Relaxed structures from a DFT study of an O vacancy near the interface of amorphous HfO2 on amorphous InGa3Zn2O8

They can include metastable forms and reference structures, such as a clean host or a free molecule. Learned potentials proposed many of the starting structures, and made any amorphous part.

A periodic cell (Ga30Hf40In10O159Zn20, charge +2), relaxed in HSE06:
259
Lattice="11 0 0 0 11 0 0 0 25.96" pbc="T T T"
O 6.261 8.421 0.038
Ga 0.914 4.823 0.166
O 0.753 1.338 0.417
Ga 1.836 9.366 0.554
O 4.271 0.009 0.68
O 4.549 5.749 0.717
O 0.439 8.162 0.914
O 3.459 8.443 0.896
In 9.837 2.329 1.041
O 10.318 5.84 0.973
Zn 4.811 1.878 1.061
O 7.791 9.946 1.325
Zn 7.325 0.831 1.601
O 1.868 5.492 1.666
O 7.226 5.807 1.687
Zn 7.104 7.973 1.764
In 9.874 9.745 1.798
Zn 5.733 4.559 2.013
Ga 4.533 9.753 2.045
O 1.196 10.368 2
Ga 1.522 1.262 2.149
O 6.367 2.62 2.095
Ga 0.569 6.748 2.269
O 3.285 1.975 2.403
O 0.732 3.037 2.389
In 3.525 6.752 2.421
O 9.012 7.722 2.389
O 9.527 0.802 2.45
Ga 8.909 5.696 2.507
O 9.086 3.717 2.67
Zn 2.627 3.848 2.765
O 5.27 8.072 2.836
O 5.815 0.056 2.941
O 1.792 7.81 3.14
O 4.299 4.94 3.326
O 3.453 10.03 3.532
Zn 7.582 2.817 3.622
Ga 10.747 3.95 3.633
O 10.676 5.781 3.591
Ga 1.605 9.59 3.76
Zn 4.055 0.83 3.858
O 10.407 9.555 3.947
O 1.292 0.792 4.082
O 8.247 5.972 4.338
Ga 6.981 10.686 4.288
In 10.217 0.658 4.508
In 9.132 7.889 4.516
O 7.219 8.912 4.606
Ga 5.538 8.011 4.663
O 8.184 1.08 4.811
O 2.372 3.809 4.767
O 6.53 3.562 5.032
O 3.357 6.778 4.957
O 10.565 2.9 5.109
Ga 3.73 5.021 5.171
Ga 7.15 5.19 5.545
O 5.852 6.494 5.628
O 1.667 9.311 5.636
In 1.839 2.027 5.665
O 6.155 0.265 5.796
O 3.785 1.128 5.918
Ga 2.735 7.962 6.142
Zn 5.134 2.699 6.169
O 4.55 8.805 6.204
O 9.734 7.893 6.485
O 10.698 0.278 6.555
Ga 7.609 1.153 6.694
Zn 0.043 9.332 6.692
Ga 4.766 10.6 6.722
O 4.298 4.358 6.814
Ga 10.418 3.442 6.874
O 7.841 5.217 7.282
Zn 5.596 7.295 7.341
O 1.022 2.694 7.407
O 10.431 5.169 7.405
O 9.085 2.322 7.542
O 6.396 2.275 7.555
Ga 9.039 6.639 7.635
O 2.014 7.422 7.741
O 8.256 10.781 7.806
Ga 9.932 0.528 8.238
O 7.307 7.707 8.198
Zn 0.815 5.96 8.376
O 5.583 10.491 8.354
In 7.714 3.572 8.687
Ga 4.406 4.516 8.704
O 0.19 9.82 8.715
O 4.54 6.498 8.77
Ga 7.262 9.501 8.782
Zn 5.509 1.405 9.135
Zn 1.802 2.56 9.065
O 3.787 2.807 9.134
O 10.099 6.976 9.28
Ga 2.914 7.262 9.414
O 3.522 9.073 9.453
O 6.068 4.59 9.618
Ga 1.868 9.832 9.58
O 2.197 5.544 9.714
O 1.982 0.582 10.011
O 9.874 1.038 10.039
O 7.148 2.022 10.082
In 6.294 6.655 10.126
Ga 10.423 8.745 10.071
O 8.722 9.466 10.137
O 6.279 8.896 10.391
O 8.811 4.17 10.456
O 1.362 8.183 10.523
Ga 9.466 5.879 10.726
Ga 4.723 9.859 10.721
O 4.833 0.66 10.776
O 1.146 3.031 10.797
Ga 8.269 0.906 11.013
O 8.075 6.935 11.129
Zn 0.447 0.649 11.181
In 3.358 1.983 11.218
Ga 1.795 4.763 11.457
Zn 7.157 3.445 11.552
O 3.526 4.022 11.652
O 10.909 5.293 11.668
Ga 7.766 8.886 11.679
O 5.024 6.687 11.764
O 10.942 9.667 11.825
In 10.199 3.168 12.064
O 7.552 10.729 12.232
O 4.295 9.3 12.379
O 8.339 2.101 12.483
Ga 4.706 5.083 12.49
Ga 1.051 8.127 12.502
O 2.006 6.425 12.77
O 2.82 1.002 12.947
O 10.987 1.366 12.901
O 6.176 4.127 12.976
Zn 5.562 8.034 13.171
O 1.292 3.832 13.304
O 10.475 7.438 13.318
O 7.455 8.248 13.338
Zn 10.33 10.476 13.481
Zn 3.387 10.251 13.69
O 9.684 4.225 13.813
Hf 0.184 5.588 13.859
Hf 7.372 0.85 14.109
Hf 1.62 2.074 14.104
O 2.003 8.666 14.074
O 4.242 5.317 14.311
Zn 8.835 7.527 14.494
O 5.716 2.067 14.736
Hf 3.103 6.982 14.692
O 8.857 10.705 14.738
O 4.841 7.994 14.96
Hf 5.627 4.052 15.061
O 0.425 10.721 15.082
O 8.488 2.168 15.326
O 1.605 5.724 15.332
O 6.062 10.646 15.261
O 3.082 2.566 15.496
O 7.243 5.072 15.594
O 10.026 5.982 15.595
O 3.207 10.663 15.555
O 0.496 2.125 15.775
Hf 9.061 4.136 15.803
Hf 9.931 0.86 16.099
Hf 4.588 1.003 16.132
O 7.928 7.926 16.139
Hf 1.501 9.469 16.197
Hf 6.13 8.883 16.421
O 2.662 7.699 16.594
O 10.955 8.102 16.733
O 5.36 3.973 17.048
O 10.924 4.107 17.015
Hf 0.642 6.197 17.071
Hf 1.827 2.989 17.175
O 5.457 7.207 17.536
O 10.08 10.393 17.503
O 5.944 1.225 17.618
O 8.41 4.291 17.719
Hf 9.102 8.503 17.747
Hf 6.812 5.639 17.809
O 9.528 1.847 17.875
O 3.48 1.861 17.886
O 4.901 9.737 17.893
O 7.449 9.701 17.894
O 2.11 10.078 17.939
O 2.144 4.839 17.995
Hf 3.658 8.093 18.43
O 1.041 1.787 18.598
O 8.22 6.853 18.677
Hf 5.271 2.845 18.808
Hf 10.041 3.656 18.889
O 10.739 5.754 18.902
O 1.646 7.511 18.994
Hf 10.073 0.437 19.247
Hf 6.4 10.944 19.211
Hf 2.666 0.492 19.33
O 6.06 4.77 19.426
O 10.124 8.425 19.545
O 3.826 6.454 19.663
O 6.905 2.1 19.811
Hf 1.777 5.626 19.916
O 4.626 0.936 19.99
O 3.268 9.421 20.095
O 8.362 10.802 20.107
O 0.76 10.796 20.204
O 0.723 3.901 20.322
O 8.855 4.531 20.272
O 4.18 3.438 20.431
Hf 9.462 6.502 20.436
O 9.85 2.093 20.454
Hf 0.952 8.77 20.506
O 6.144 9.736 20.909
O 2.376 1.587 21.149
Hf 4.743 5.324 21.163
Hf 7.619 3.255 21.284
O 0.409 6.783 21.27
O 8.058 7.672 21.324
Hf 0.569 2.278 21.502
O 2.664 5.582 21.739
Hf 8.097 9.618 21.782
Hf 4.382 9.042 21.854
O 10.27 9.431 21.929
Hf 4.23 2 21.983
O 6.642 4.902 21.975
O 5.292 7.173 22.011
O 2.289 8.429 22.135
O 6.242 2.146 22.533
O 9.138 5.707 22.518
O 4.277 10.958 22.531
O 8.718 2.781 22.928
O 4.257 3.959 22.896
Hf 7.237 6.67 22.937
O 0.514 3.44 23.125
Hf 1.652 6.76 23.058
O 0.433 0.918 23.239
O 7.142 8.718 23.457
O 8.674 10.723 23.472
Hf 10.67 10.13 23.713
Hf 9.708 4.32 23.829
O 3.206 1.703 24.013
O 0.38 8.199 23.997
O 4.272 8.921 24.01
Hf 7.117 2.218 24.408
O 3.113 6.339 24.41
O 0.328 5.773 24.522
O 5.811 5.963 24.459
Hf 1.324 2.143 24.645
Hf 3.965 10.857 24.555
O 6.128 0.313 24.756
Hf 4.164 4.469 24.767
O 8.455 6.732 24.768
O 8.06 3.964 25.008
O 1.964 10.308 24.967
Hf 7.527 9.897 25.108
Hf 4.642 7.447 25.323
O 5.439 3.005 25.443
Hf 10.221 7.344 25.389
O 10.707 3.474 25.536
O 2.365 3.794 25.474
O 9.624 9.415 25.479
Zn 7.253 5.515 25.767
O 8.292 1.332 25.879

A periodic cell (Ga30Hf40In10O159Zn20, charge +2), relaxed in HSE06:
259
Lattice="11 0 0 0 11 0 0 0 25.96" pbc="T T T"
O 6.239 8.414 0.047
Ga 0.901 4.8 0.161
O 0.723 1.3 0.39
Ga 1.821 9.319 0.531
O 4.535 5.721 0.721
O 4.264 10.979 0.675
O 0.445 8.105 0.897
O 3.443 8.409 0.891
Zn 4.805 1.85 1.03
In 9.819 2.306 1.029
O 10.305 5.794 0.971
O 7.777 9.916 1.329
Zn 7.325 0.802 1.609
O 1.854 5.463 1.667
O 7.212 5.769 1.689
Zn 7.1 7.937 1.751
In 9.866 9.727 1.769
Zn 5.718 4.522 2.006
Ga 4.522 9.706 2.021
O 1.162 10.334 1.961
Ga 1.498 1.222 2.116
O 6.346 2.578 2.09
Ga 0.549 6.714 2.269
O 9.49 0.78 2.44
O 3.256 1.949 2.364
O 0.709 2.992 2.366
In 3.501 6.721 2.429
O 9.016 7.676 2.352
Ga 8.899 5.651 2.496
O 9.067 3.681 2.674
Zn 2.609 3.821 2.718
O 5.25 8.033 2.825
O 5.804 0.018 2.948
O 1.76 7.793 3.134
O 4.281 4.895 3.311
O 3.429 10.011 3.49
Zn 7.563 2.765 3.62
Ga 10.739 3.897 3.628
O 10.662 5.728 3.589
Ga 1.585 9.582 3.73
Zn 4.075 0.806 3.778
O 10.388 9.523 3.909
O 1.262 0.718 4.057
O 8.235 5.953 4.336
Ga 6.962 10.645 4.295
In 10.17 0.605 4.492
In 9.13 7.872 4.469
Ga 5.546 7.985 4.643
O 7.224 8.86 4.552
O 2.322 3.785 4.723
O 8.127 1.061 4.807
O 3.268 6.707 4.922
O 10.554 2.763 5.049
O 6.473 3.541 4.993
Ga 3.7 4.976 5.144
Ga 7.099 5.162 5.495
In 1.885 1.981 5.575
O 5.783 6.442 5.596
O 1.655 9.308 5.612
O 3.828 1.106 5.822
O 6.203 0.075 5.879
Ga 2.673 7.911 6.091
O 4.482 8.759 6.133
Zn 5.122 2.69 6.164
O 9.765 7.797 6.433
O 10.423 0.128 6.553
Ga 7.605 1.076 6.723
Zn 0.066 9.287 6.687
Ga 4.681 10.557 6.674
Ga 10.421 3.19 6.833
O 4.233 4.322 6.804
O 10.627 4.971 7.121
O 7.894 5.116 7.194
Ga 9.283 6.3 7.337
Zn 5.442 7.259 7.299
O 1.023 2.449 7.357
O 6.352 2.2 7.538
O 9.024 2.252 7.554
O 1.942 7.351 7.686
O 8.103 10.76 7.987
Zn 0.916 5.725 8.248
O 7.035 7.722 8.23
Ga 9.873 0.303 8.337
O 5.324 10.422 8.371
In 7.654 3.509 8.668
Ga 4.358 4.524 8.701
O 0.134 9.777 8.723
O 4.418 6.492 8.767
Ga 7.031 9.475 8.78
Zn 1.84 2.442 9.017
Zn 5.444 1.332 9.117
O 3.793 2.795 9.133
O 10.014 6.65 9.053
Ga 2.783 7.266 9.392
O 6.05 4.611 9.542
O 2.157 5.509 9.698
Ga 10.298 8.394 9.684
O 3.228 9.01 9.847
O 1.997 0.63 10
O 9.836 0.985 10.073
O 7.074 1.997 10.086
In 6.253 6.691 10.064
Ga 1.568 9.836 10.132
O 8.825 9.299 10.176
O 8.764 4.083 10.448
O 0.947 7.967 10.491
O 6.256 8.972 10.458
O 1.058 3.063 10.708
Ga 9.395 5.793 10.664
O 4.842 0.627 10.818
Ga 4.638 9.829 10.828
Ga 8.232 0.92 11.024
Zn 0.494 1.076 11.141
O 8.049 6.88 11.078
In 3.413 1.993 11.216
Ga 1.725 4.755 11.441
Zn 7.055 3.416 11.528
O 3.482 4.044 11.627
O 10.84 5.329 11.67
Ga 7.81 8.847 11.675
O 5.041 6.71 11.756
O 0.753 9.958 11.961
In 10.072 3.252 12.136
O 7.625 10.698 12.233
O 8.275 2.118 12.496
Ga 4.662 5.115 12.476
Ga 1.078 8.156 12.525
O 4.314 9.331 12.521
O 1.999 6.486 12.762
O 2.849 1.103 12.986
O 10.996 1.525 12.951
O 6.113 4.119 12.954
Zn 5.58 8.028 13.213
O 1.279 3.95 13.262
O 10.48 7.574 13.339
O 7.47 8.216 13.322
Zn 10.611 10.598 13.444
Zn 3.295 10.307 13.721
O 9.648 4.325 13.838
Hf 0.162 5.687 13.863
Hf 7.448 0.814 14.116
Hf 1.679 2.228 14.104
O 2.026 8.643 14.2
O 4.228 5.313 14.302
Zn 8.861 7.635 14.509
O 9.022 10.727 14.644
O 5.779 2.061 14.737
Hf 3.131 6.988 14.744
O 4.891 7.956 15.019
Hf 5.616 4.042 15.057
O 0.547 10.775 15.139
O 8.557 2.163 15.324
O 1.597 5.734 15.327
O 6.159 10.64 15.3
O 3.147 2.64 15.502
O 7.236 5.053 15.608
O 10.039 6.008 15.628
O 3.285 10.661 15.608
O 0.553 2.187 15.759
Hf 9.07 4.151 15.826
Hf 10.011 0.875 16.087
Hf 4.649 1.013 16.132
O 7.949 7.947 16.151
Hf 1.54 9.449 16.225
Hf 6.148 8.878 16.46
O 2.691 7.653 16.653
O 10.991 8.107 16.76
O 10.939 4.114 17.038
O 5.37 3.961 17.059
Hf 0.666 6.195 17.087
Hf 1.867 2.998 17.195
O 10.1 10.393 17.49
O 5.975 1.212 17.636
O 5.482 7.198 17.581
O 8.418 4.283 17.737
Hf 6.813 5.623 17.825
Hf 9.127 8.495 17.762
O 3.512 1.85 17.881
O 9.569 1.847 17.87
O 7.483 9.689 17.932
O 2.167 4.843 18.008
O 4.942 9.722 17.954
O 2.171 10.028 17.976
Hf 3.676 8.087 18.469
O 1.081 1.762 18.584
O 8.238 6.84 18.682
Hf 5.287 2.832 18.817
Hf 10.056 3.652 18.897
O 10.756 5.752 18.921
O 1.661 7.507 19.034
Hf 10.08 0.425 19.241
Hf 6.416 10.927 19.231
Hf 2.689 0.478 19.328
O 6.08 4.749 19.448
O 10.134 8.424 19.563
O 3.836 6.436 19.687
O 6.922 2.089 19.82
Hf 1.786 5.619 19.935
O 4.641 0.93 20.002
O 3.285 9.412 20.134
O 8.38 10.798 20.129
O 0.768 10.791 20.202
O 0.744 3.879 20.317
O 8.873 4.523 20.291
O 9.869 2.082 20.445
O 4.186 3.426 20.436
Hf 9.469 6.496 20.444
Hf 0.963 8.769 20.531
O 6.16 9.729 20.935
O 2.389 1.565 21.153
Hf 4.746 5.306 21.18
Hf 7.619 3.253 21.285
O 0.411 6.768 21.288
O 8.067 7.663 21.338
Hf 0.582 2.253 21.495
O 2.668 5.567 21.757
Hf 8.112 9.61 21.795
Hf 4.397 9.027 21.871
O 10.288 9.423 21.946
Hf 4.236 1.983 21.985
O 6.644 4.89 21.993
O 5.3 7.157 22.025
O 2.289 8.416 22.159
O 6.246 2.131 22.534
O 9.137 5.699 22.54
O 4.283 10.945 22.541
O 8.719 2.757 22.922
O 4.255 3.938 22.901
Hf 7.238 6.662 22.948
O 0.518 3.422 23.117
Hf 1.646 6.745 23.067
O 0.44 0.901 23.23
O 7.139 8.71 23.466
O 8.685 10.706 23.49
Hf 10.685 10.114 23.732
Hf 9.71 4.29 23.82
O 3.203 1.684 24.024
O 0.366 8.173 24.005
O 4.267 8.9 24.02
Hf 7.116 2.195 24.403
O 3.103 6.314 24.421
O 0.317 5.748 24.524
O 5.803 5.939 24.466
Hf 1.318 2.127 24.637
Hf 3.955 10.835 24.555
O 6.119 0.297 24.756
Hf 4.155 4.448 24.772
O 8.425 6.73 24.79
O 8.068 3.935 25.013
O 1.945 10.274 24.951
Hf 7.522 9.886 25.113
Hf 4.636 7.42 25.326
O 5.441 2.99 25.441
Hf 10.206 7.313 25.391
O 10.702 3.446 25.526
O 2.358 3.77 25.485
O 9.627 9.396 25.496
Zn 7.244 5.478 25.766
O 8.282 1.297 25.875

A periodic cell (Ga30Hf40In10O159Zn20, charge +1, net moment 1 μB), relaxed in HSE06:
259
Lattice="11 0 0 0 11 0 0 0 25.96" pbc="T T T"
O 6.237 8.417 0.029
Ga 0.872 4.828 0.166
O 0.696 1.343 0.423
Ga 1.79 9.374 0.563
O 4.249 0.024 0.685
O 4.506 5.758 0.728
O 0.409 8.155 0.899
O 3.42 8.463 0.897
O 10.27 5.845 0.962
Zn 4.777 1.89 1.089
In 9.783 2.365 1.061
O 7.739 9.96 1.31
Zn 7.31 0.842 1.66
O 1.824 5.511 1.657
O 7.177 5.821 1.69
Zn 7.048 7.996 1.785
In 9.815 9.768 1.805
Zn 5.688 4.578 2.045
O 1.112 10.377 1.994
O 6.318 2.64 2.12
Ga 4.483 9.783 2.073
Ga 1.459 1.279 2.162
Ga 0.515 6.759 2.263
O 3.218 2.005 2.395
O 0.656 3.061 2.365
In 3.475 6.777 2.427
O 8.963 7.743 2.385
O 9.417 0.836 2.468
Ga 8.853 5.712 2.526
O 9.024 3.737 2.689
Zn 2.57 3.878 2.745
O 5.213 8.094 2.848
O 5.755 0.077 2.976
O 1.731 7.824 3.135
O 4.236 4.951 3.342
O 3.366 10.079 3.519
Ga 10.712 3.974 3.644
O 10.614 5.8 3.58
Zn 7.514 2.84 3.668
Ga 1.529 9.606 3.756
Zn 4.001 0.872 3.89
O 10.334 9.59 3.94
O 1.196 0.839 4.073
O 8.182 6.007 4.336
Ga 6.832 10.677 4.388
In 10.118 0.685 4.528
In 9.051 7.93 4.52
O 7.126 8.903 4.611
O 2.176 3.969 4.729
Ga 5.43 7.983 4.698
O 8.057 1.062 4.868
O 3.401 6.88 4.907
O 10.462 2.901 5.093
O 6.469 3.604 5.072
Ga 3.618 5.085 5.175
In 1.788 2.124 5.619
Ga 7.119 5.222 5.574
O 1.594 9.307 5.614
O 5.83 6.515 5.706
O 3.737 1.331 5.82
O 6.015 0.195 5.923
Ga 2.724 8.017 6.144
Zn 5.031 2.825 6.252
O 4.504 8.82 6.256
O 9.689 7.931 6.469
O 10.625 0.284 6.558
Ga 7.473 1.134 6.737
Zn 10.993 9.349 6.711
O 4.124 4.467 6.849
Ga 10.349 3.476 6.853
Ga 4.598 10.61 6.918
O 7.888 5.205 7.273
O 10.487 5.216 7.269
O 0.94 2.692 7.386
Zn 5.575 7.371 7.4
O 6.326 2.31 7.578
O 9.026 2.364 7.552
Ga 9.064 6.646 7.627
O 2.034 7.424 7.731
O 8.222 10.825 7.856
Ga 9.872 0.667 8.2
O 7.338 7.701 8.2
Zn 0.873 5.925 8.309
O 5.588 10.465 8.486
In 7.632 3.625 8.7
O 0.427 9.793 8.659
Ga 4.208 4.659 8.799
Ga 7.356 9.471 8.826
Ga 2.234 10.287 8.829
O 4.523 6.668 8.862
Zn 1.804 2.639 9.018
O 3.786 2.85 9.13
Zn 5.496 1.455 9.184
O 10.158 6.904 9.21
Ga 2.826 7.362 9.47
O 5.984 4.653 9.589
O 2.362 5.435 9.589
O 3.413 9.149 9.658
O 2.012 0.755 9.869
O 9.927 1.017 10.018
Ga 10.705 8.703 10.015
O 7.177 2.05 10.096
O 8.927 9.343 10.098
In 6.297 6.676 10.157
O 8.844 4.17 10.43
O 6.39 8.912 10.426
O 1.293 7.778 10.595
Ga 9.532 5.874 10.687
Ga 4.806 9.897 10.72
O 4.856 0.708 10.829
O 1.169 3.099 10.776
Ga 8.329 0.941 11.004
Zn 0.541 0.462 11.088
O 8.116 6.884 11.128
In 3.337 2.006 11.198
Ga 1.849 4.784 11.422
Zn 7.256 3.469 11.581
Ga 7.936 8.836 11.643
O 3.562 4.029 11.671
O 10.96 5.287 11.674
O 0.115 9.615 11.823
O 5.094 6.686 11.852
In 10.295 3.139 12.034
O 7.699 10.699 12.196
O 4.512 9.352 12.418
O 8.394 2.101 12.492
Ga 4.751 5.066 12.517
Ga 1.129 8.028 12.481
O 0.024 1.287 12.786
O 2.1 6.313 12.81
O 2.813 0.94 12.899
O 6.238 4.119 12.986
Zn 5.705 8.047 13.199
O 1.296 3.726 13.328
O 7.603 8.255 13.33
O 10.58 7.393 13.376
Zn 10.41 10.438 13.438
Zn 3.436 10.22 13.637
O 9.722 4.186 13.816
Hf 0.252 5.518 13.868
Hf 7.428 0.794 14.085
Hf 1.585 1.944 14.092
O 2.097 8.604 14.053
O 4.303 5.244 14.357
Zn 8.926 7.49 14.504
O 5.745 2.019 14.715
Hf 3.181 6.922 14.703
O 8.947 10.678 14.707
Hf 5.729 4.009 15.049
O 4.928 7.926 14.973
O 0.546 10.783 15.049
O 8.49 2.122 15.331
O 6.141 10.608 15.27
O 1.665 5.675 15.359
O 3.051 2.436 15.489
O 3.303 10.575 15.532
O 7.324 5.039 15.607
O 10.085 5.936 15.613
O 0.426 2.179 15.749
Hf 9.136 4.081 15.808
Hf 9.959 0.837 16.095
Hf 4.617 0.971 16.11
O 7.971 7.896 16.136
Hf 1.573 9.445 16.155
Hf 6.174 8.845 16.425
O 2.716 7.67 16.596
O 0.006 8.091 16.71
O 5.411 3.94 17.041
Hf 1.838 2.971 17.146
O 10.961 4.098 17.056
Hf 0.682 6.181 17.073
O 10.118 10.367 17.487
O 5.955 1.194 17.615
O 5.498 7.17 17.555
O 8.451 4.257 17.728
Hf 9.142 8.476 17.734
Hf 6.85 5.595 17.811
O 9.54 1.819 17.875
O 3.505 1.856 17.88
O 4.949 9.694 17.919
O 7.494 9.672 17.9
O 2.162 10.065 17.899
O 2.178 4.81 18.006
Hf 3.693 8.062 18.43
O 1.063 1.758 18.556
O 8.251 6.827 18.676
Hf 5.279 2.818 18.802
Hf 10.064 3.631 18.901
O 10.765 5.742 18.915
O 1.669 7.493 18.991
Hf 10.078 0.403 19.239
Hf 6.407 10.914 19.202
Hf 2.676 0.479 19.306
O 6.1 4.728 19.438
O 10.142 8.413 19.542
O 3.842 6.422 19.66
O 6.91 2.075 19.811
Hf 1.786 5.602 19.913
O 4.628 0.918 19.985
O 3.271 9.397 20.093
O 8.365 10.786 20.105
O 0.779 10.767 20.171
O 0.742 3.877 20.327
O 8.88 4.509 20.293
O 9.885 2.057 20.445
O 4.192 3.427 20.434
Hf 9.466 6.492 20.438
Hf 0.972 8.752 20.501
O 6.14 9.732 20.915
O 2.372 1.57 21.135
Hf 4.736 5.313 21.174
Hf 7.585 3.265 21.273
O 0.41 6.775 21.272
O 8.061 7.672 21.326
Hf 0.573 2.262 21.515
O 2.662 5.584 21.743
Hf 8.093 9.618 21.785
Hf 4.378 9.042 21.861
O 10.267 9.445 21.927
Hf 4.216 1.992 21.984
O 6.629 4.909 21.989
O 5.281 7.173 22.01
O 2.282 8.426 22.143
O 6.222 2.148 22.53
O 9.127 5.72 22.526
O 4.261 10.957 22.538
O 8.694 2.785 22.91
O 4.236 3.953 22.903
Hf 7.222 6.681 22.944
O 0.5 3.437 23.13
Hf 1.633 6.759 23.061
O 0.421 0.917 23.241
O 7.118 8.727 23.45
O 8.66 10.724 23.477
Hf 10.654 10.13 23.719
Hf 9.686 4.313 23.818
O 3.177 1.7 24.016
O 0.356 8.199 23.994
O 4.247 8.922 24.018
Hf 7.084 2.226 24.415
O 3.088 6.339 24.412
O 0.3 5.774 24.517
O 5.779 5.966 24.465
Hf 3.94 10.859 24.565
O 6.097 0.316 24.743
Hf 1.295 2.143 24.662
Hf 4.137 4.472 24.774
O 8.415 6.75 24.77
O 8.031 3.978 24.994
O 1.929 10.318 24.976
Hf 7.496 9.907 25.111
Hf 4.612 7.45 25.34
O 5.412 3.009 25.449
Hf 10.189 7.346 25.386
O 10.67 3.477 25.531
O 2.333 3.796 25.481
O 9.597 9.421 25.484
Zn 7.226 5.522 25.774
O 8.245 1.353 25.893
